Relaxed structures: Fm-3m Au(100) on Ia-3 AgSbF6(100)

10 cells of Au(100) on 1 of AgSbF6(100), with [021] along [001]; the film is strained by +4.3% and +4.3% in the plane and −7.8% along its normal. The learned potential PET-MAD placed the film on the substrate, for up to three pairs of terminations. DFT then relaxed up to 6 Å on each side of the interface, with the rest of the substrate held and the rest of the film rigid, and the same atoms of each slab alone.

The interface (Ag16Au60F96Sb16), relaxed in r2SCAN+rVV10:
188
Lattice="9.5874 0 0 0 9.5874 0 0 0 43.2" pbc="T T F"
F 8.573 4.522 6.924
F 5.803 5.048 6.91
F 3.6 0.522 6.999
Ag 7.085 2.76 6.958
Ag 7.288 6.815 6.987
F 1.197 9.054 7.004
F 9.157 1.594 7.227
F 5.216 7.994 7.208
F 4.161 3.137 7.408
F 0.634 6.43 7.403
F 6.161 0.838 7.629
F 8.225 8.738 7.634
F 1.476 3.79 7.734
F 3.311 5.788 7.741
Sb 4.688 9.434 8.346
Sb 0.107 0.149 8.351
Sb 4.628 4.653 8.414
Sb 0.164 4.925 8.419
F 1.503 1.18 9.117
F 6.129 3.644 9.095
F 8.264 5.944 9.116
F 3.296 8.403 9.116
F 8.998 3.462 9.386
F 5.382 6.12 9.378
F 4.327 1.299 9.531
F 0.467 8.282 9.531
F 8.48 0.787 9.691
F 5.905 8.799 9.683
F 3.61 4.159 9.934
F 1.195 5.427 9.927
Ag 7.347 2.514 10.925
Ag 7.018 7.061 10.93
Ag 2.613 2.215 10.975
Ag 2.176 7.374 10.978
F 1.093 0.587 11.833
F 5.887 4.206 11.833
F 8.494 5.381 11.833
F 3.7 9 11.833
F 5.381 1.442 12.181
F 0.587 3.352 12.181
F 4.206 6.236 12.181
F 9 8.146 12.181
F 8.146 1.093 12.687
F 3.352 3.7 12.687
F 1.442 5.887 12.687
F 6.236 8.494 12.687
Sb 0 0 13.275
Sb 4.794 0 13.275
Sb 0 4.794 13.275
Sb 4.794 4.794 13.275
F 3.352 1.093 13.862
F 8.146 3.7 13.862
F 6.236 5.887 13.862
F 1.442 8.494 13.862
F 0.587 1.442 14.368
F 5.381 3.352 14.368
F 9 6.236 14.368
F 4.207 8.146 14.368
F 5.887 0.587 14.716
F 1.093 4.207 14.716
F 3.7 5.381 14.716
F 8.494 9 14.716
Ag 2.397 2.397 15.671
Ag 7.191 2.397 15.671
Ag 2.397 7.191 15.671
Ag 7.191 7.191 15.671
F 3.7 0.587 16.627
F 8.494 4.206 16.627
F 5.887 5.381 16.627
F 1.093 9 16.627
F 9 1.442 16.975
F 4.207 3.352 16.975
F 0.587 6.236 16.975
F 5.381 8.146 16.975
F 6.236 1.093 17.481
F 1.442 3.7 17.481
F 3.352 5.887 17.481
F 8.146 8.494 17.481
Sb 0 0 18.068
Sb 4.794 0 18.068
Sb 0 4.794 18.068
Sb 4.794 4.794 18.068
F 1.442 1.093 18.656
F 6.236 3.7 18.656
F 8.146 5.887 18.656
F 3.352 8.494 18.656
F 4.206 1.442 19.162
F 9 3.352 19.162
F 5.381 6.236 19.162
F 0.587 8.146 19.162
F 8.494 0.587 19.51
F 3.7 4.207 19.51
F 1.093 5.381 19.51
F 5.887 9 19.51
Ag 2.455 2.341 20.53
Ag 7.194 2.402 20.488
Ag 2.333 7.25 20.536
Ag 7.188 7.185 20.485
F 5.924 4.29 21.445
F 8.448 5.29 21.443
F 1.103 0.523 21.468
F 3.698 9.056 21.47
F 0.535 3.235 21.737
F 4.25 6.344 21.737
F 5.362 1.488 21.793
F 9.024 8.092 21.788
F 8.149 1.036 22.281
F 3.396 3.802 22.273
F 1.387 5.777 22.272
F 6.237 8.543 22.284
Sb 9.544 4.656 22.848
Sb 4.827 4.924 22.849
Sb 4.816 0.04 22.895
Sb 9.572 9.54 22.892
F 3.363 1.148 23.483
F 1.436 8.43 23.48
F 8.15 3.614 23.552
F 6.22 5.965 23.555
F 0.608 1.338 24.018
F 5.322 3.479 23.996
F 9.048 6.102 23.992
F 4.193 8.241 24.021
F 1.13 4.066 24.241
F 3.652 5.514 24.241
F 5.871 0.698 24.326
F 8.517 8.883 24.324
Ag 3.188 2.809 25.145
Ag 1.59 6.769 25.145
Au 8.098 2.873 26.744
Au 6.267 6.705 26.744
Au 4.345 0.903 26.814
Au 1.254 1.861 26.816
Au 5.311 3.821 26.803
Au 9.054 5.756 26.803
Au 3.524 7.718 26.816
Au 0.432 8.675 26.814
Au 7.183 9.582 26.761
Au 2.389 4.789 26.898
Au 3.326 2.826 28.624
Au 1.452 6.752 28.623
Au 9.033 0.953 28.698
Au 6.237 1.903 28.672
Au 0.42 3.831 28.665
Au 7.182 4.789 28.657
Au 4.358 5.747 28.664
Au 8.128 7.674 28.672
Au 5.332 8.624 28.698
Au 2.388 9.582 28.652
Au 2.389 4.789 30.53
Au 4.293 0.956 30.563
Au 1.421 1.918 30.557
Au 8.133 2.886 30.588
Au 5.249 3.818 30.556
Au 9.115 5.76 30.556
Au 6.232 6.691 30.588
Au 3.356 7.66 30.556
Au 0.484 8.621 30.563
Au 7.182 9.582 30.604
Au 9.1 0.954 32.454
Au 6.224 1.913 32.454
Au 3.347 2.872 32.454
Au 0.471 3.83 32.454
Au 7.182 4.789 32.454
Au 4.306 5.748 32.454
Au 1.43 6.706 32.454
Au 8.141 7.665 32.454
Au 5.265 8.624 32.454
Au 2.389 9.583 32.454
Au 4.306 0.956 34.377
Au 1.43 1.915 34.377
Au 8.141 2.874 34.377
Au 5.265 3.832 34.377
Au 2.389 4.791 34.377
Au 9.1 5.75 34.377
Au 6.224 6.709 34.377
Au 3.348 7.667 34.377
Au 0.471 8.626 34.377
Au 7.182 9.585 34.377
Au 9.101 0.954 36.252
Au 6.225 1.913 36.252
Au 3.349 2.872 36.252
Au 0.472 3.83 36.252
Au 7.184 4.789 36.252
Au 4.307 5.748 36.252
Au 1.431 6.707 36.252
Au 8.142 7.665 36.252
Au 5.266 8.624 36.252
Au 2.39 9.583 36.252

The strained slab of Fm-3m Au(100) alone (Au60), relaxed in r2SCAN+rVV10:
60
Lattice="9.5874 0 0 0 9.5874 0 0 0 23.04" pbc="T T F"
Au 4.304 0.955 6.811
Au 1.428 1.913 6.811
Au 8.139 2.872 6.811
Au 5.263 3.831 6.811
Au 2.386 4.79 6.811
Au 9.098 5.748 6.811
Au 6.221 6.707 6.811
Au 3.345 7.666 6.811
Au 0.469 8.625 6.811
Au 7.18 9.583 6.811
Au 9.097 0.955 8.672
Au 6.221 1.913 8.672
Au 3.345 2.872 8.672
Au 0.468 3.831 8.672
Au 7.18 4.79 8.672
Au 4.303 5.748 8.672
Au 1.427 6.707 8.672
Au 8.138 7.666 8.672
Au 5.262 8.625 8.672
Au 2.386 9.583 8.672
Au 4.303 0.955 10.581
Au 1.426 1.914 10.581
Au 8.138 2.873 10.581
Au 5.261 3.832 10.581
Au 2.385 4.79 10.581
Au 9.096 5.749 10.581
Au 6.22 6.708 10.581
Au 3.344 7.667 10.581
Au 0.468 8.625 10.581
Au 7.179 9.584 10.581
Au 9.096 0.956 12.477
Au 6.22 1.915 12.477
Au 3.344 2.873 12.477
Au 0.467 3.832 12.477
Au 7.179 4.791 12.477
Au 4.303 5.75 12.477
Au 1.426 6.708 12.477
Au 8.137 7.667 12.477
Au 5.261 8.626 12.477
Au 2.385 9.585 12.477
Au 7.179 -0.001 14.4
Au 4.303 0.958 14.4
Au 1.426 1.917 14.4
Au 8.138 2.876 14.4
Au 5.261 3.834 14.4
Au 2.385 4.793 14.4
Au 9.096 5.752 14.4
Au 6.22 6.711 14.4
Au 3.344 7.669 14.4
Au 0.468 8.628 14.4
Au 9.098 0.956 16.275
Au 6.221 1.915 16.275
Au 3.345 2.874 16.275
Au 0.469 3.832 16.275
Au 7.18 4.791 16.275
Au 4.304 5.75 16.275
Au 1.427 6.709 16.275
Au 8.139 7.667 16.275
Au 5.263 8.626 16.275
Au 2.386 9.585 16.275
